Relaxed structures: GaAs0.5Sb0.5/In0.0625Ga0.9375As0.4375Sb0.5625 on In0.0625Ga0.9375As0.4375Sb0.5625(001)

Each layer is strained to the substrate's lattice, and an alloy is one quasirandom cell.

Bulk In0.0625Ga0.9375As0.4375Sb0.5625, strained in its (001) plane (7 As, 15 Ga, 1 In and 9 Sb atoms), relaxed in r2SCAN+rVV10:
32
Lattice="8.3934 0 0 0 8.3934 0 0 0 11.8613" pbc="T T T"
Ga 4.21 4.33 0.606
Ga 8.368 4.205 0.711
Ga 4.122 8.276 0.745
Ga 0.085 8.364 0.855
Sb 2.125 4.308 2.185
As 2.136 8.26 2.207
Sb 6.255 4.23 2.274
Sb 6.265 8.367 2.278
In 2.205 1.997 3.703
Ga 6.179 2.084 3.798
Ga 2.105 6.384 3.802
Ga 6.293 6.319 3.885
As 4.185 6.336 5.217
As 0.016 6.357 5.218
As 4.263 2.056 5.305
Sb 8.326 2.075 5.29
Ga 4.202 4.216 6.532
Ga 0.003 4.339 6.621
Ga 4.213 8.367 6.693
Ga 8.381 8.287 6.782
Sb 2.131 4.223 8.11
Sb 6.269 4.238 8.138
As 6.266 8.342 8.121
As 2.128 8.352 8.099
Ga 2.102 1.989 9.504
Ga 6.293 1.975 9.534
Ga 2.201 6.39 9.608
Ga 6.186 6.41 9.633
Sb 0.018 2.035 11.095
Sb 4.18 2.055 11.092
Sb 8.392 6.343 11.073
As 4.189 6.359 11.067

A superlattice of the two layers (25 As, 46 Ga, 2 In and 23 Sb atoms), relaxed in r2SCAN:
96
Lattice="8.3934 0 0 0 8.3934 0 0 0 35.2691" pbc="T T T"
Ga 4.28 4.229 0.74
Ga 8.319 4.28 0.75
Ga 8.375 8.331 0.825
Ga 4.225 8.366 0.81
Sb 2.097 4.207 2.225
As 6.305 4.224 2.179
As 2.095 8.391 2.176
As 6.304 8.37 2.201
Ga 6.306 2.094 3.558
Ga 6.35 6.298 3.565
Ga 2.028 6.418 3.65
Ga 2.095 1.986 3.66
As 4.231 2.055 4.992
As 8.365 2.069 4.988
As 8.359 6.333 5.011
Sb 4.217 6.321 5.1
Ga 8.385 4.193 6.324
Ga 8.304 0.016 6.425
Ga 4.194 4.052 6.443
Ga 4.309 0.129 6.548
As 6.343 0.052 7.942
Sb 2.073 0.042 7.967
Sb 2.057 4.15 7.955
Sb 6.326 4.164 7.95
Ga 6.3 6.419 9.35
Ga 6.402 1.993 9.469
Ga 2.102 6.289 9.472
Ga 1.975 2.097 9.591
Sb 4.228 2.07 10.987
As 8.344 2.055 10.989
Sb 4.243 6.332 10.989
Sb 8.353 6.317 10.98
Ga 8.269 4.075 12.397
Ga 8.384 0.1 12.5
Ga 4.34 4.194 12.509
Ga 4.193 0.013 12.611
As 2.053 0.046 13.926
As 6.33 0.038 13.919
Sb 2.068 4.165 13.862
As 6.345 4.149 13.953
Ga 6.419 6.316 15.231
Ga 1.959 6.378 15.281
Ga 2.094 2.032 15.414
Ga 6.302 2.062 15.39
Sb 4.205 6.314 16.652
As 8.372 6.317 16.744
As 0.006 2.067 16.785
As 4.191 2.06 16.781
Ga 4.213 4.142 18.127
Ga 8.373 4.2 18.102
Ga 4.139 0.031 18.215
Ga 0.048 8.377 18.184
Sb 2.096 4.281 19.638
As 2.093 8.296 19.597
Sb 6.29 0.005 19.723
Sb 6.29 4.196 19.732
In 2.156 1.983 21.172
Ga 2.104 6.401 21.207
Ga 6.223 2.082 21.288
Ga 6.292 6.321 21.304
As 4.181 6.342 22.648
As 4.255 2.054 22.741
As 0.017 6.362 22.656
Sb 8.329 2.072 22.813
Ga 4.2 4.219 23.981
Ga 0.007 4.359 24.096
Ga 4.213 8.368 24.149
Ga 8.382 8.27 24.26
Sb 2.137 4.23 25.582
Sb 6.265 4.243 25.609
As 2.133 8.347 25.574
As 6.262 8.336 25.596
Ga 2.103 1.99 26.98
Ga 6.293 1.973 27.015
Ga 2.201 6.391 27.091
Ga 6.185 6.41 27.121
Sb 0.022 2.031 28.585
Sb 4.178 2.052 28.581
Sb 0.001 6.345 28.57
As 4.186 6.362 28.551
Ga 4.212 4.337 29.951
Ga 8.366 4.202 30.072
Ga 4.115 8.268 30.106
Ga 0.095 8.367 30.23
Sb 2.134 4.316 31.537
Sb 6.245 4.24 31.628
As 2.146 8.255 31.607
Sb 6.257 8.36 31.641
In 2.245 2.022 33.077
Ga 6.147 2.09 33.142
Ga 2.105 6.355 33.208
Ga 6.296 6.318 33.266
Sb 8.315 2.087 34.588
As 0.004 6.327 34.623
As 4.202 6.32 34.627
As 4.282 2.082 34.721
